Relaxed structures: P21/c MoO2(100) on Pm-3m SrTl(111)

2 cells of MoO2(100) on 2 of SrTl(111), with [001] along [10-1]; the film is strained by +1.5% and +1.2% in the plane and −1.0% along its normal. The learned potential PET-MAD placed the film on the substrate, for up to three pairs of terminations. DFT then relaxed up to 6 Å on each side of the interface, with the rest of the substrate held and the rest of the film rigid, and the same atoms of each slab alone.

The interface (24 Mo, 48 O, 10 Sr and 10 Tl atoms), relaxed in r2SCAN+rVV10:
92
Lattice="5.7036 0 0 0 9.8789 0 0 0 38.4" pbc="T T F"
Sr 2.85 1.654 6.67
Sr 5.702 6.594 6.67
Tl 0.001 0.01 7.762
Tl 2.853 4.949 7.762
Sr 0 3.296 8.969
Sr 2.852 8.236 8.969
Tl 2.852 1.648 10.108
Tl 0.001 6.587 10.108
Sr 5.702 0 11.292
Sr 2.85 4.939 11.292
Tl 0.218 3.211 12.729
Tl 2.655 8.147 12.715
Sr 3.119 1.621 13.672
Sr 5.47 6.57 13.684
Tl 0.367 0.119 14.577
Tl 2.517 4.987 14.554
Sr 4.528 3.734 16.91
Tl 1.635 1.555 16.977
Tl 1.519 6.516 16.959
Sr 4.229 8.656 16.963
O 0.131 4.662 18.611
O 2.994 4.695 18.578
O 0.046 9.536 18.609
O 2.908 9.71 18.612
Mo 1.684 3.514 19.398
Mo 1.646 8.439 19.408
Mo 4.532 0.883 19.463
Mo 4.528 5.816 19.47
O 0.343 2.11 19.927
O 3.218 2.308 19.891
O 0.333 7.049 19.93
O 3.212 7.249 19.869
O 1.249 4.534 21.007
O 4.085 4.804 21.029
O 1.238 9.475 21.013
O 4.077 9.754 21.029
Mo 5.667 1.019 21.586
Mo 2.801 3.37 21.564
Mo 5.668 5.956 21.59
Mo 2.801 8.317 21.556
O 1.646 1.942 22.306
O 4.487 2.452 22.308
O 1.648 6.879 22.301
O 4.487 7.391 22.304
O 2.839 4.396 23.364
O 5.695 4.916 23.367
O 2.837 9.335 23.361
O 5.693 9.858 23.369
Mo 1.702 0.91 24.114
Mo 4.549 3.463 24.113
Mo 1.702 5.849 24.114
Mo 4.549 8.403 24.113
O 3.284 2.025 24.665
O 0.421 2.345 24.662
O 3.284 6.965 24.665
O 0.421 7.284 24.662
O 4.122 4.491 25.75
O 1.261 4.812 25.747
O 4.122 9.43 25.75
O 1.261 9.751 25.747
Mo 2.841 0.99 26.297
Mo 5.695 3.378 26.294
Mo 2.841 5.929 26.297
Mo 5.695 8.318 26.294
O 4.55 1.92 27.065
O 1.7 2.448 27.066
O 4.55 6.859 27.065
O 1.7 7.388 27.066
O 0.06 4.41 28.119
O 2.912 4.894 28.116
O 0.06 9.35 28.119
O 2.912 9.834 28.116
Mo 4.6 0.867 28.846
Mo 1.748 3.495 28.847
Mo 4.6 5.806 28.846
Mo 1.748 8.435 28.847
O 0.48 2.031 29.389
O 3.331 2.334 29.383
O 0.48 6.97 29.389
O 3.331 7.273 29.383
O 4.226 4.787 30.547
O 4.226 9.727 30.547
O 1.376 4.516 30.553
O 1.376 9.455 30.553
Mo 0.071 1.114 30.997
Mo 2.922 3.246 30.995
Mo 0.071 6.053 30.997
Mo 2.922 8.185 30.995
O 1.664 2.073 31.711
O 4.516 2.29 31.71
O 1.664 7.013 31.711
O 4.516 7.229 31.71

The strained slab of P21/c MoO2(100) alone (24 Mo and 48 O atoms), relaxed in r2SCAN+rVV10:
72
Lattice="5.7036 0 0 0 9.8789 0 0 0 26.88" pbc="T T F"
O 0.017 4.519 6.95
O 2.869 4.756 6.949
O 0.017 9.458 6.95
O 2.869 9.695 6.949
Mo 4.521 0.773 7.679
Mo 1.669 3.562 7.678
Mo 4.521 5.713 7.679
Mo 1.669 8.502 7.678
O 0.35 2.026 8.104
O 3.202 2.31 8.103
O 0.35 6.965 8.104
O 3.202 7.249 8.103
O 1.23 4.483 9.28
O 4.082 4.791 9.28
O 1.23 9.422 9.28
O 4.082 9.731 9.28
Mo 5.665 1.008 9.811
Mo 2.813 3.327 9.81
Mo 5.665 5.948 9.811
Mo 2.813 8.266 9.81
O 1.652 1.911 10.536
O 4.502 2.425 10.534
O 1.652 6.851 10.536
O 4.502 7.364 10.534
O 2.852 4.365 11.6
O 0.001 4.907 11.598
O 2.852 9.304 11.6
O 0.001 9.847 11.598
Mo 1.716 0.89 12.349
Mo 4.563 3.444 12.348
Mo 1.716 5.83 12.349
Mo 4.563 8.383 12.348
O 3.298 2.006 12.9
O 0.435 2.325 12.897
O 3.298 6.945 12.9
O 0.435 7.265 12.897
O 4.136 4.471 13.984
O 1.276 4.793 13.982
O 4.136 9.411 13.984
O 1.276 9.732 13.982
Mo 2.856 0.97 14.532
Mo 0.005 3.359 14.529
Mo 2.856 5.91 14.532
Mo 0.005 8.298 14.529
O 4.564 1.9 15.3
O 1.714 2.429 15.301
O 4.564 6.839 15.3
O 1.714 7.368 15.301
O 0.075 4.391 16.354
O 2.926 4.875 16.351
O 0.075 9.33 16.354
O 2.926 9.814 16.351
Mo 4.614 0.847 17.081
Mo 1.762 3.476 17.082
Mo 4.614 5.786 17.081
Mo 1.762 8.415 17.082
O 0.494 2.011 17.623
O 3.345 2.314 17.618
O 0.494 6.951 17.623
O 3.345 7.254 17.618
O 1.391 4.496 18.788
O 4.24 4.768 18.782
O 1.391 9.436 18.788
O 4.24 9.707 18.782
Mo 0.085 1.094 19.232
Mo 2.936 3.226 19.23
Mo 0.085 6.034 19.232
Mo 2.936 8.166 19.23
O 1.678 2.054 19.946
O 4.53 2.271 19.945
O 1.678 6.993 19.946
O 4.53 7.21 19.945

The interface (24 Mo, 48 O, 10 Sr and 10 Tl atoms), relaxed in r2SCAN+rVV10:
92
Lattice="5.7036 0 0 0 9.8789 0 0 0 40.32" pbc="T T F"
Tl 0.01 0.013 7.414
Tl 2.862 4.952 7.414
Sr 0.007 3.298 8.217
Sr 2.859 8.238 8.217
Tl 2.858 1.649 9.171
Tl 0.007 6.588 9.171
Sr 0.001 0.002 10.724
Sr 2.853 4.941 10.724
Tl 0.001 3.298 11.877
Tl 2.853 8.237 11.877
Sr 2.852 1.624 12.91
Sr 0.001 6.613 12.978
Tl 2.85 4.929 14.247
Tl 0.002 9.802 14.311
Sr 5.703 3.324 15.214
Sr 2.852 8.16 15.487
Tl 2.848 1.615 16.243
Tl 0.001 6.644 16.678
Sr 2.851 4.459 17.829
Sr 5.701 0.41 17.892
O 4.26 4.749 19.738
O 1.442 4.837 19.723
O 4.294 9.63 19.72
O 1.403 9.746 19.739
Mo 3.005 0.936 20.511
Mo 0.16 3.675 20.542
Mo 3.018 5.932 20.632
Mo 0.159 8.537 20.59
O 4.549 2.198 20.943
O 1.691 2.402 20.96
O 4.548 7.136 21.044
O 1.702 7.335 21.02
O 5.439 4.625 22.133
O 5.441 9.573 22.131
O 2.59 9.845 22.106
O 2.589 4.899 22.158
Mo 4.156 1.133 22.652
Mo 1.303 3.45 22.671
Mo 4.166 6.065 22.728
Mo 1.313 8.418 22.702
O 0.129 2.039 23.397
O 2.984 2.545 23.395
O 0.14 6.985 23.425
O 2.982 7.494 23.425
O 4.185 0.093 24.461
O 1.332 4.493 24.471
O 4.189 5.022 24.486
O 1.339 9.45 24.475
Mo 0.197 1.018 25.227
Mo 3.044 3.572 25.226
Mo 0.197 5.958 25.227
Mo 3.044 8.511 25.226
O 1.779 2.134 25.777
O 4.619 2.453 25.774
O 1.779 7.073 25.777
O 4.619 7.392 25.774
O 2.617 4.599 26.862
O 5.46 4.92 26.859
O 2.617 9.538 26.862
O 5.46 9.86 26.859
Mo 1.337 1.098 27.41
Mo 4.189 3.486 27.407
Mo 1.337 6.038 27.41
Mo 4.189 8.426 27.407
O 3.045 2.028 28.178
O 0.195 2.556 28.179
O 3.045 6.967 28.178
O 0.195 7.496 28.179
O 1.407 0.063 29.228
O 4.259 4.519 29.232
O 1.407 5.002 29.228
O 4.259 9.458 29.232
Mo 3.095 0.975 29.958
Mo 0.243 3.604 29.96
Mo 3.095 5.914 29.958
Mo 0.243 8.543 29.96
O 4.678 2.139 30.501
O 1.826 2.442 30.496
O 4.678 7.079 30.501
O 1.826 7.381 30.496
O 5.575 4.624 31.665
O 2.721 4.896 31.659
O 5.575 9.564 31.665
O 2.721 9.835 31.659
Mo 4.27 1.222 32.11
Mo 1.417 3.354 32.108
Mo 4.27 6.161 32.11
Mo 1.417 8.293 32.108
O 0.159 2.182 32.823
O 3.011 2.398 32.823
O 0.159 7.121 32.823
O 3.011 7.338 32.823
